Relaxed structures from a DFT study of interstitial N at the 1/2⟨110⟩ edge dislocation in Cu (Fm-3m)

They can include metastable forms and reference structures, such as a clean host or a free molecule. Learned potentials proposed many of the starting structures, and made any amorphous part.

The defect in the dipole's cell (Cu744N), relaxed in PBEsol with the first 496 atoms held:
745
Lattice="39.2928 0 0 0.0652 24.6673 2.1821 0 0 8.7284" pbc="T T T"
Cu 5.089 1.185 0.643
Cu 7.713 1.241 0.63
Cu 12.999 1.242 0.629
Cu 15.63 1.194 0.639
Cu 10.354 1.254 0.627
Cu 18.799 7.198 0.646
Cu 33.928 0.782 0.716
Cu 36.534 0.855 0.705
Cu 39.145 0.963 0.687
Cu 2.47 1.083 0.664
Cu 4.413 7.314 0.707
Cu 16.393 7.328 0.745
Cu 6.801 7.376 0.841
Cu 14.007 7.36 0.882
Cu 9.194 7.347 0.952
Cu 11.606 7.337 0.968
Cu 11.69 3.262 1.247
Cu 1.09 3.043 1.344
Cu 3.714 3.163 1.313
Cu 6.355 3.248 1.277
Cu 14.358 3.248 1.267
Cu 17.007 3.177 1.303
Cu 9.016 3.266 1.251
Cu 25.071 9.005 1.345
Cu 27.552 8.967 1.328
Cu 30.038 8.955 1.322
Cu 32.524 8.962 1.328
Cu 35.009 8.998 1.342
Cu 32.599 2.797 1.386
Cu 35.184 2.846 1.381
Cu 37.776 2.931 1.367
Cu 22.6 9.085 1.366
Cu 37.483 9.075 1.36
Cu 0.648 9.191 1.385
Cu 20.147 9.207 1.397
Cu 3.089 9.328 1.43
Cu 17.708 9.346 1.448
Cu 34.923 15.206 1.37
Cu 37.361 15.303 1.44
Cu 5.526 9.432 1.498
Cu 15.269 9.433 1.52
Cu 0.508 15.44 1.487
Cu 2.964 15.559 1.514
Cu 5.437 15.64 1.531
Cu 15.375 15.643 1.532
Cu 7.921 15.679 1.546
Cu 12.893 15.679 1.548
Cu 10.399 9.442 1.607
Cu 12.832 9.444 1.587
Cu 7.966 9.455 1.571
Cu 10.407 15.689 1.554
Cu 10.356 5.27 1.825
Cu 13.034 5.269 1.841
Cu 4.961 5.233 1.935
Cu 15.742 5.24 1.909
Cu 7.671 5.276 1.856
Cu 38.989 5.01 2.039
Cu 2.3 5.124 2.001
Cu 18.425 5.138 1.986
Cu 31.298 4.831 2.073
Cu 33.853 4.858 2.071
Cu 36.414 4.918 2.061
Cu 28.811 11.034 2.053
Cu 31.277 11.031 2.054
Cu 33.744 11.046 2.075
Cu 36.209 11.102 2.103
Cu 38.665 11.208 2.132
Cu 1.818 11.341 2.164
Cu 18.982 11.357 2.171
Cu 4.266 11.46 2.203
Cu 6.72 11.522 2.248
Cu 16.533 11.468 2.212
Cu 36.041 17.319 2.158
Cu 38.456 17.451 2.243
Cu 35.344 23.451 2.234
Cu 37.963 23.549 2.213
Cu 1.288 23.669 2.191
Cu 3.9 23.779 2.171
Cu 6.506 23.856 2.16
Cu 9.114 23.892 2.158
Cu 11.727 23.894 2.159
Cu 14.338 23.862 2.16
Cu 9.175 11.532 2.286
Cu 11.625 11.528 2.291
Cu 14.078 11.518 2.26
Cu 1.626 17.575 2.27
Cu 4.123 17.67 2.273
Cu 6.636 17.729 2.274
Cu 14.188 17.732 2.275
Cu 9.154 17.755 2.276
Cu 11.671 17.755 2.277
Cu 3.779 1.138 2.835
Cu 6.399 1.22 2.817
Cu 14.316 1.224 2.814
Cu 9.031 1.251 2.81
Cu 11.678 1.251 2.809
Cu 24.998 6.94 2.784
Cu 27.512 6.899 2.781
Cu 30.03 6.886 2.78
Cu 32.547 6.896 2.782
Cu 35.064 6.934 2.784
Cu 22.495 7.017 2.787
Cu 37.572 7.008 2.784
Cu 0.765 7.115 2.794
Cu 20.02 7.13 2.805
Cu 3.209 7.248 2.841
Cu 32.5 13.112 2.784
Cu 34.956 13.138 2.828
Cu 35.231 0.814 2.894
Cu 37.838 0.906 2.879
Cu 1.16 1.023 2.858
Cu 17.591 7.269 2.869
Cu 37.408 13.226 2.871
Cu 0.561 13.357 2.907
Cu 3.01 13.484 2.937
Cu 5.608 7.36 2.953
Cu 15.2 7.36 2.996
Cu 5.47 13.57 2.965
Cu 7.936 13.607 2.993
Cu 10.403 13.612 3.007
Cu 12.869 13.604 2.997
Cu 15.334 13.572 2.97
Cu 0.148 19.567 3.039
Cu 2.738 19.674 3.008
Cu 5.306 19.753 2.991
Cu 7.864 19.8 2.985
Cu 10.417 19.815 2.985
Cu 12.971 19.803 2.987
Cu 12.81 7.347 3.118
Cu 7.995 7.365 3.088
Cu 36.807 19.45 3.092
Cu 10.399 7.336 3.155
Cu 7.683 3.263 3.444
Cu 10.353 3.264 3.428
Cu 13.026 3.259 3.437
Cu 39.077 2.984 3.539
Cu 2.4 3.104 3.512
Cu 5.032 3.214 3.477
Cu 15.685 3.222 3.467
Cu 23.833 9.04 3.537
Cu 26.311 8.982 3.518
Cu 28.795 8.958 3.506
Cu 31.281 8.956 3.506
Cu 33.767 8.975 3.517
Cu 36.248 9.031 3.533
Cu 33.703 15.189 3.514
Cu 33.891 2.817 3.567
Cu 36.479 2.884 3.558
Cu 21.371 9.142 3.562
Cu 38.715 9.129 3.553
Cu 1.87 9.259 3.587
Cu 18.926 9.278 3.602
Cu 4.307 9.389 3.643
Cu 36.143 15.245 3.589
Cu 38.58 15.371 3.648
Cu 14.05 9.445 3.74
Cu 16.489 9.4 3.664
Cu 6.747 9.452 3.719
Cu 1.733 15.503 3.684
Cu 4.199 15.605 3.705
Cu 6.678 15.664 3.721
Cu 9.164 15.687 3.733
Cu 11.65 15.686 3.735
Cu 14.135 15.665 3.723
Cu 38.032 21.527 3.731
Cu 1.356 21.648 3.703
Cu 3.956 21.751 3.683
Cu 6.545 21.821 3.673
Cu 14.296 21.827 3.674
Cu 9.128 21.856 3.671
Cu 11.711 21.858 3.672
Cu 9.183 9.448 3.778
Cu 11.615 9.441 3.786
Cu 35.399 21.422 3.766
Cu 9.018 5.274 4.016
Cu 11.693 5.269 4.009
Cu 17.093 5.196 4.133
Cu 6.315 5.265 4.074
Cu 14.385 5.262 4.051
Cu 35.132 4.884 4.25
Cu 37.699 4.961 4.234
Cu 0.993 5.065 4.204
Cu 19.741 5.077 4.194
Cu 3.622 5.183 4.154
Cu 30.044 11.031 4.232
Cu 32.511 11.035 4.245
Cu 30.021 4.828 4.255
Cu 32.575 4.841 4.255
Cu 34.978 11.068 4.271
Cu 37.438 11.149 4.3
Cu 0.595 11.273 4.329
Cu 20.205 11.288 4.336
Cu 34.846 17.277 4.274
Cu 5.203 23.822 4.347
Cu 7.809 23.879 4.34
Cu 10.42 23.897 4.341
Cu 13.033 23.882 4.341
Cu 3.041 11.406 4.365
Cu 17.758 11.419 4.373
Cu 5.492 11.499 4.407
Cu 15.305 11.501 4.418
Cu 37.243 17.382 4.391
Cu 0.389 17.517 4.444
Cu 36.653 23.495 4.406
Cu 39.272 23.609 4.384
Cu 2.595 23.727 4.363
Cu 7.948 11.531 4.452
Cu 10.4 11.53 4.475
Cu 12.851 11.526 4.461
Cu 2.872 17.626 4.455
Cu 5.379 17.704 4.455
Cu 7.895 17.745 4.457
Cu 12.93 17.747 4.459
Cu 10.413 17.758 4.459
Cu 2.47 1.083 5.029
Cu 5.089 1.185 5.007
Cu 7.713 1.241 4.994
Cu 12.999 1.242 4.993
Cu 15.63 1.194 5.003
Cu 10.354 1.254 4.991
Cu 26.254 6.915 4.964
Cu 28.771 6.889 4.962
Cu 31.288 6.888 4.963
Cu 33.806 6.911 4.966
Cu 23.744 6.974 4.967
Cu 36.32 6.966 4.966
Cu 21.253 7.069 4.975
Cu 38.819 7.058 4.969
Cu 1.993 7.179 4.992
Cu 18.799 7.198 5.011
Cu 33.728 13.119 4.987
Cu 36.183 13.174 5.033
Cu 33.928 0.782 5.08
Cu 36.534 0.855 5.07
Cu 39.145 0.963 5.051
Cu 4.413 7.314 5.071
Cu 16.393 7.328 5.109
Cu 38.631 13.289 5.072
Cu 1.784 13.423 5.105
Cu 4.239 13.533 5.133
Cu 16.565 13.54 5.136
Cu 6.801 7.376 5.206
Cu 14.007 7.36 5.246
Cu 6.703 13.594 5.162
Cu 9.17 13.612 5.185
Cu 11.636 13.61 5.187
Cu 14.101 13.593 5.167
Cu 38.132 19.508 5.243
Cu 1.447 19.623 5.204
Cu 4.023 19.717 5.18
Cu 6.586 19.781 5.169
Cu 9.141 19.811 5.166
Cu 11.694 19.812 5.167
Cu 14.249 19.785 5.171
Cu 9.194 7.347 5.316
Cu 11.606 7.337 5.332
Cu 35.464 19.403 5.313
Cu 6.355 3.248 5.641
Cu 14.358 3.248 5.632
Cu 9.016 3.266 5.615
Cu 11.69 3.262 5.612
Cu 35.184 2.846 5.746
Cu 37.776 2.931 5.731
Cu 1.09 3.043 5.708
Cu 3.714 3.163 5.677
Cu 17.007 3.177 5.668
Cu 25.071 9.005 5.709
Cu 27.552 8.967 5.693
Cu 30.038 8.955 5.686
Cu 32.524 8.962 5.692
Cu 35.009 8.998 5.707
Cu 22.6 9.085 5.73
Cu 37.483 9.075 5.724
Cu 34.923 15.206 5.734
Cu 32.599 2.797 5.75
Cu 0.648 9.191 5.75
Cu 20.147 9.207 5.761
Cu 3.089 9.328 5.794
Cu 17.708 9.346 5.812
Cu 37.361 15.303 5.804
Cu 5.526 9.432 5.862
Cu 15.269 9.433 5.884
Cu 7.966 9.455 5.936
Cu 0.508 15.44 5.851
Cu 2.964 15.559 5.878
Cu 5.437 15.64 5.896
Cu 15.375 15.643 5.896
Cu 7.921 15.679 5.91
Cu 10.407 15.689 5.918
Cu 12.893 15.679 5.912
Cu 36.717 21.469 5.93
Cu 39.343 21.589 5.898
Cu 2.658 21.703 5.874
Cu 5.251 21.791 5.859
Cu 7.837 21.843 5.854
Cu 13.003 21.847 5.855
Cu 10.42 21.861 5.854
Cu 10.399 9.442 5.971
Cu 12.832 9.444 5.951
Cu 7.671 5.276 6.22
Cu 10.356 5.27 6.189
Cu 13.034 5.268 6.205
Cu 18.425 5.138 6.35
Cu 4.961 5.233 6.299
Cu 15.742 5.24 6.273
Cu 31.298 4.831 6.437
Cu 33.853 4.858 6.435
Cu 36.414 4.918 6.425
Cu 38.989 5.01 6.403
Cu 2.3 5.124 6.365
Cu 28.811 11.034 6.417
Cu 31.277 11.031 6.418
Cu 33.744 11.046 6.439
Cu 36.209 11.102 6.468
Cu 38.665 11.208 6.496
Cu 1.818 11.341 6.528
Cu 18.982 11.357 6.535
Cu 36.041 17.319 6.522
Cu 3.9 23.779 6.536
Cu 6.506 23.856 6.524
Cu 9.114 23.892 6.523
Cu 11.727 23.894 6.523
Cu 14.338 23.862 6.525
Cu 4.266 11.46 6.567
Cu 6.72 11.522 6.612
Cu 9.175 11.532 6.65
Cu 14.078 11.518 6.624
Cu 16.533 11.468 6.577
Cu 38.456 17.451 6.607
Cu 1.626 17.575 6.634
Cu 4.123 17.67 6.637
Cu 6.636 17.729 6.638
Cu 14.188 17.732 6.639
Cu 9.154 17.755 6.641
Cu 11.671 17.755 6.642
Cu 35.344 23.451 6.598
Cu 37.963 23.549 6.577
Cu 1.288 23.669 6.555
Cu 11.625 11.528 6.655
Cu 24.998 6.94 7.148
Cu 27.512 6.899 7.145
Cu 30.03 6.886 7.144
Cu 32.547 6.896 7.146
Cu 35.064 6.934 7.148
Cu 37.572 7.008 7.148
Cu 32.5 13.112 7.148
Cu 37.838 0.906 7.243
Cu 1.16 1.023 7.222
Cu 3.779 1.138 7.199
Cu 6.399 1.22 7.181
Cu 14.316 1.224 7.178
Cu 9.031 1.251 7.173
Cu 11.678 1.251 7.173
Cu 22.495 7.017 7.151
Cu 0.765 7.115 7.157
Cu 20.02 7.13 7.168
Cu 3.209 7.248 7.204
Cu 17.591 7.269 7.233
Cu 34.956 13.138 7.192
Cu 37.408 13.226 7.235
Cu 35.231 0.814 7.258
Cu 5.608 7.36 7.316
Cu 0.561 13.357 7.271
Cu 3.01 13.484 7.302
Cu 5.47 13.57 7.33
Cu 15.334 13.572 7.334
Cu 7.864 19.8 7.349
Cu 10.417 19.815 7.349
Cu 15.2 7.36 7.36
Cu 7.936 13.607 7.357
Cu 10.403 13.612 7.371
Cu 12.869 13.604 7.362
Cu 0.148 19.567 7.403
Cu 2.738 19.674 7.372
Cu 5.306 19.753 7.355
Cu 12.971 19.803 7.351
Cu 10.399 7.336 7.519
Cu 12.809 7.347 7.482
Cu 7.995 7.365 7.452
Cu 36.807 19.45 7.456
Cu 5.032 3.214 7.841
Cu 15.685 3.222 7.83
Cu 7.683 3.263 7.808
Cu 10.353 3.264 7.792
Cu 13.026 3.259 7.801
Cu 33.891 2.817 7.931
Cu 36.479 2.884 7.921
Cu 39.077 2.984 7.902
Cu 2.4 3.104 7.875
Cu 23.833 9.04 7.901
Cu 26.311 8.982 7.882
Cu 28.795 8.958 7.869
Cu 31.281 8.956 7.869
Cu 33.767 8.975 7.881
Cu 36.248 9.031 7.896
Cu 21.371 9.142 7.926
Cu 38.715 9.129 7.917
Cu 33.703 15.189 7.878
Cu 1.87 9.259 7.951
Cu 18.926 9.278 7.965
Cu 4.307 9.389 8.007
Cu 16.489 9.4 8.028
Cu 36.143 15.245 7.954
Cu 38.58 15.371 8.013
Cu 1.733 15.503 8.049
Cu 3.956 21.751 8.048
Cu 6.545 21.821 8.037
Cu 14.296 21.827 8.038
Cu 9.128 21.856 8.036
Cu 11.711 21.858 8.036
Cu 9.183 9.448 8.142
Cu 14.05 9.445 8.104
Cu 6.747 9.452 8.083
Cu 4.199 15.605 8.07
Cu 6.678 15.664 8.086
Cu 9.164 15.687 8.098
Cu 11.65 15.686 8.099
Cu 14.135 15.665 8.088
Cu 35.399 21.422 8.13
Cu 38.032 21.527 8.095
Cu 1.356 21.648 8.067
Cu 11.615 9.441 8.15
Cu 6.315 5.265 8.438
Cu 9.018 5.274 8.38
Cu 11.693 5.269 8.373
Cu 14.385 5.262 8.414
Cu 3.622 5.183 8.518
Cu 17.093 5.196 8.497
Cu 30.021 4.828 8.618
Cu 32.575 4.841 8.619
Cu 35.132 4.884 8.613
Cu 37.699 4.961 8.597
Cu 0.993 5.065 8.568
Cu 19.741 5.077 8.558
Cu 30.044 11.031 8.596
Cu 32.511 11.035 8.608
Cu 34.978 11.068 8.635
Cu 34.846 17.277 8.638
Cu 37.438 11.149 8.663
Cu 0.595 11.273 8.693
Cu 20.205 11.288 8.699
Cu 3.041 11.406 8.729
Cu 17.758 11.419 8.737
Cu 39.272 23.609 8.749
Cu 2.595 23.727 8.727
Cu 5.203 23.822 8.711
Cu 7.809 23.879 8.705
Cu 10.42 23.897 8.706
Cu 13.033 23.882 8.706
Cu 5.492 11.499 8.771
Cu 7.948 11.531 8.816
Cu 10.4 11.53 8.839
Cu 12.851 11.526 8.825
Cu 15.305 11.501 8.782
Cu 37.243 17.382 8.756
Cu 0.389 17.517 8.809
Cu 2.872 17.626 8.82
Cu 5.379 17.704 8.82
Cu 7.895 17.745 8.822
Cu 12.93 17.747 8.823
Cu 10.413 17.758 8.824
Cu 36.653 23.495 8.771
Cu 26.254 6.915 9.328
Cu 28.771 6.889 9.326
Cu 31.288 6.888 9.327
Cu 33.806 6.911 9.329
Cu 23.744 6.974 9.331
Cu 36.32 6.966 9.33
Cu 21.253 7.069 9.338
Cu 38.819 7.058 9.332
Cu 1.993 7.179 9.356
Cu 33.728 13.119 9.352
Cu 36.183 13.174 9.398
Cu 38.631 13.289 9.437
Cu 1.784 13.423 9.47
Cu 4.239 13.533 9.498
Cu 16.565 13.54 9.501
Cu 6.703 13.594 9.527
Cu 9.17 13.612 9.549
Cu 14.101 13.593 9.532
Cu 4.023 19.717 9.545
Cu 6.586 19.781 9.534
Cu 9.141 19.811 9.531
Cu 11.694 19.812 9.532
Cu 14.249 19.785 9.536
Cu 11.636 13.61 9.552
Cu 38.132 19.508 9.608
Cu 1.447 19.623 9.568
Cu 35.464 19.403 9.677
Cu 2.658 21.703 10.239
Cu 5.251 21.791 10.224
Cu 7.837 21.843 10.218
Cu 13.003 21.847 10.22
Cu 10.42 21.861 10.219
Cu 36.717 21.469 10.295
Cu 39.343 21.589 10.263
Cu 26.103 0.795 0.712
Cu 28.716 0.762 0.715
Cu 31.326 0.755 0.719
Cu 23.485 0.868 0.7
Cu 20.869 0.978 0.681
Cu 18.248 1.099 0.661
Cu 19.636 3.059 1.338
Cu 27.434 2.806 1.382
Cu 30.019 2.788 1.385
Cu 22.25 2.943 1.36
Cu 24.846 2.856 1.375
Cu 25.18 15.194 1.357
Cu 22.733 15.29 1.429
Cu 20.297 15.447 1.481
Cu 17.844 15.566 1.509
Cu 28.841 17.31 1.905
Cu 31.257 17.295 1.923
Cu 21.044 5.02 2.03
Cu 26.436 17.273 1.981
Cu 33.653 17.267 2.024
Cu 28.744 4.835 2.071
Cu 23.625 4.926 2.055
Cu 26.188 4.865 2.067
Cu 23.883 11.106 2.107
Cu 26.347 11.052 2.075
Cu 21.428 11.215 2.137
Cu 24.045 17.262 2.136
Cu 21.64 17.453 2.234
Cu 27.454 23.419 2.244
Cu 24.812 23.478 2.236
Cu 22.174 23.567 2.208
Cu 19.55 23.687 2.19
Cu 16.942 23.792 2.172
Cu 19.181 17.583 2.263
Cu 16.693 17.677 2.27
Cu 30.096 23.399 2.252
Cu 32.728 23.403 2.251
N 24.76 20.354 2.38
Cu 16.939 1.152 2.831
Cu 25.143 13.14 2.827
Cu 27.596 13.123 2.78
Cu 30.047 13.115 2.764
Cu 24.794 0.83 2.888
Cu 27.415 0.783 2.9
Cu 30.025 0.758 2.903
Cu 32.63 0.765 2.901
Cu 22.174 0.927 2.877
Cu 19.559 1.04 2.856
Cu 22.689 13.225 2.871
Cu 20.241 13.364 2.905
Cu 17.793 13.493 2.938
Cu 20.666 19.576 3.038
Cu 18.087 19.684 3.009
Cu 15.525 19.761 2.992
Cu 23.249 19.398 3.122
Cu 28.789 19.383 3.235
Cu 31.432 19.367 3.226
Cu 34.118 19.374 3.17
Cu 26.192 19.359 3.263
Cu 20.944 3 3.534
Cu 18.322 3.121 3.504
Cu 26.396 15.205 3.501
Cu 28.831 15.21 3.454
Cu 31.267 15.193 3.459
Cu 26.141 2.827 3.562
Cu 28.728 2.795 3.568
Cu 31.311 2.79 3.569
Cu 23.549 2.896 3.552
Cu 23.955 15.234 3.585
Cu 21.516 15.366 3.642
Cu 19.073 15.512 3.677
Cu 16.611 15.611 3.703
Cu 19.475 21.663 3.704
Cu 16.88 21.762 3.683
Cu 27.477 21.419 3.833
Cu 30.108 21.39 3.816
Cu 32.759 21.38 3.799
Cu 22.074 21.549 3.75
Cu 24.767 21.498 3.899
Cu 27.629 17.32 4.111
Cu 30.051 17.303 4.085
Cu 32.458 17.277 4.146
Cu 24.908 4.889 4.245
Cu 22.337 4.97 4.226
Cu 27.578 11.043 4.244
Cu 25.233 17.28 4.247
Cu 27.467 4.847 4.251
Cu 25.114 11.075 4.274
Cu 22.654 11.156 4.305
Cu 15.64 23.832 4.347
Cu 22.836 17.359 4.389
Cu 20.409 17.521 4.436
Cu 28.785 23.417 4.435
Cu 31.416 23.4 4.436
Cu 34.038 23.421 4.427
Cu 23.476 23.528 4.416
Cu 26.15 23.457 4.438
Cu 20.859 23.629 4.382
Cu 18.247 23.742 4.363
Cu 17.94 17.635 4.45
Cu 15.441 17.708 4.455
Cu 28.825 13.115 4.948
Cu 20.869 0.978 5.049
Cu 18.249 1.099 5.026
Cu 26.37 13.131 4.983
Cu 31.275 13.109 4.951
Cu 23.914 13.177 5.034
Cu 26.098 0.784 5.069
Cu 28.715 0.759 5.083
Cu 31.328 0.756 5.085
Cu 23.489 0.859 5.059
Cu 21.464 13.292 5.072
Cu 19.019 13.435 5.103
Cu 21.972 19.507 5.243
Cu 19.371 19.635 5.202
Cu 16.802 19.727 5.181
Cu 24.715 19.405 5.379
Cu 27.461 19.383 5.427
Cu 30.108 19.372 5.418
Cu 32.771 19.365 5.385
Cu 27.621 15.202 5.647
Cu 30.053 15.198 5.631
Cu 24.846 2.848 5.74
Cu 27.431 2.802 5.745
Cu 22.252 2.94 5.724
Cu 19.637 3.058 5.702
Cu 25.178 15.209 5.727
Cu 32.485 15.188 5.663
Cu 30.018 2.786 5.75
Cu 22.734 15.294 5.801
Cu 20.298 15.446 5.843
Cu 17.845 15.567 5.874
Cu 20.777 21.601 5.902
Cu 18.174 21.716 5.875
Cu 15.586 21.8 5.86
Cu 26.121 21.404 5.998
Cu 28.786 21.394 6.003
Cu 31.436 21.381 5.993
Cu 34.082 21.393 5.967
Cu 23.395 21.478 5.953
Cu 26.443 17.282 6.342
Cu 28.848 17.301 6.268
Cu 31.26 17.293 6.286
Cu 28.744 4.833 6.435
Cu 23.626 4.925 6.419
Cu 26.188 4.863 6.43
Cu 21.045 5.019 6.394
Cu 26.346 11.052 6.438
Cu 33.654 17.266 6.388
Cu 23.882 11.106 6.47
Cu 21.427 11.214 6.501
Cu 24.048 17.309 6.494
Cu 16.944 23.792 6.536
Cu 21.635 17.449 6.601
Cu 19.182 17.585 6.628
Cu 16.693 17.677 6.635
Cu 24.807 23.449 6.582
Cu 27.463 23.416 6.61
Cu 30.099 23.401 6.62
Cu 32.728 23.404 6.616
Cu 22.165 23.566 6.577
Cu 19.553 23.685 6.555
Cu 27.6 13.113 7.141
Cu 30.05 13.112 7.127
Cu 22.182 0.918 7.234
Cu 19.561 1.038 7.22
Cu 16.94 1.151 7.196
Cu 25.142 13.135 7.189
Cu 22.686 13.221 7.236
Cu 24.795 0.818 7.252
Cu 27.403 0.769 7.256
Cu 30.018 0.751 7.265
Cu 32.628 0.764 7.266
Cu 20.242 13.367 7.269
Cu 17.793 13.494 7.302
Cu 23.277 19.447 7.42
Cu 20.661 19.576 7.393
Cu 18.084 19.685 7.372
Cu 15.524 19.761 7.357
Cu 34.117 19.374 7.535
Cu 26.094 19.37 7.553
Cu 28.782 19.372 7.596
Cu 31.434 19.367 7.588
Cu 28.839 15.196 7.816
Cu 31.268 15.194 7.824
Cu 26.14 2.824 7.925
Cu 28.725 2.791 7.93
Cu 31.308 2.788 7.932
Cu 23.55 2.893 7.915
Cu 20.947 2.998 7.897
Cu 18.324 3.12 7.868
Cu 23.955 15.228 7.941
Cu 26.407 15.179 7.856
Cu 21.519 15.373 8.007
Cu 19.075 15.513 8.042
Cu 16.878 21.763 8.049
Cu 16.611 15.611 8.067
Cu 24.746 21.415 8.094
Cu 22.084 21.54 8.098
Cu 19.472 21.663 8.067
Cu 27.448 21.388 8.16
Cu 30.107 21.385 8.18
Cu 32.76 21.381 8.165
Cu 30.055 17.302 8.449
Cu 27.644 17.288 8.474
Cu 32.46 17.278 8.511
Cu 27.467 4.846 8.615
Cu 24.908 4.89 8.608
Cu 22.338 4.97 8.59
Cu 27.579 11.039 8.607
Cu 25.114 11.071 8.638
Cu 25.262 17.227 8.582
Cu 22.653 11.154 8.669
Cu 22.862 17.379 8.736
Cu 20.86 23.626 8.748
Cu 18.247 23.742 8.727
Cu 15.64 23.833 8.711
Cu 20.42 17.522 8.801
Cu 17.942 17.635 8.814
Cu 15.442 17.709 8.819
Cu 26.126 23.422 8.77
Cu 28.773 23.401 8.796
Cu 31.412 23.397 8.801
Cu 34.038 23.421 8.791
Cu 23.493 23.5 8.757
Cu 26.372 13.121 9.346
Cu 28.824 13.113 9.313
Cu 31.273 13.112 9.316
Cu 23.914 13.171 9.396
Cu 21.464 13.292 9.435
Cu 19.018 13.435 9.468
Cu 24.603 19.3 9.542
Cu 16.805 19.727 9.546
Cu 21.941 19.505 9.581
Cu 19.37 19.635 9.566
Cu 27.475 19.358 9.751
Cu 30.107 19.374 9.78
Cu 32.768 19.366 9.751
Cu 27.62 15.196 10.013
Cu 30.049 15.202 9.997
Cu 32.483 15.188 10.028
Cu 18.176 21.717 10.239
Cu 15.585 21.8 10.224
Cu 26.155 21.418 10.291
Cu 34.081 21.392 10.331
Cu 23.378 21.496 10.273
Cu 20.78 21.604 10.266
Cu 28.771 21.391 10.359
Cu 31.43 21.382 10.356
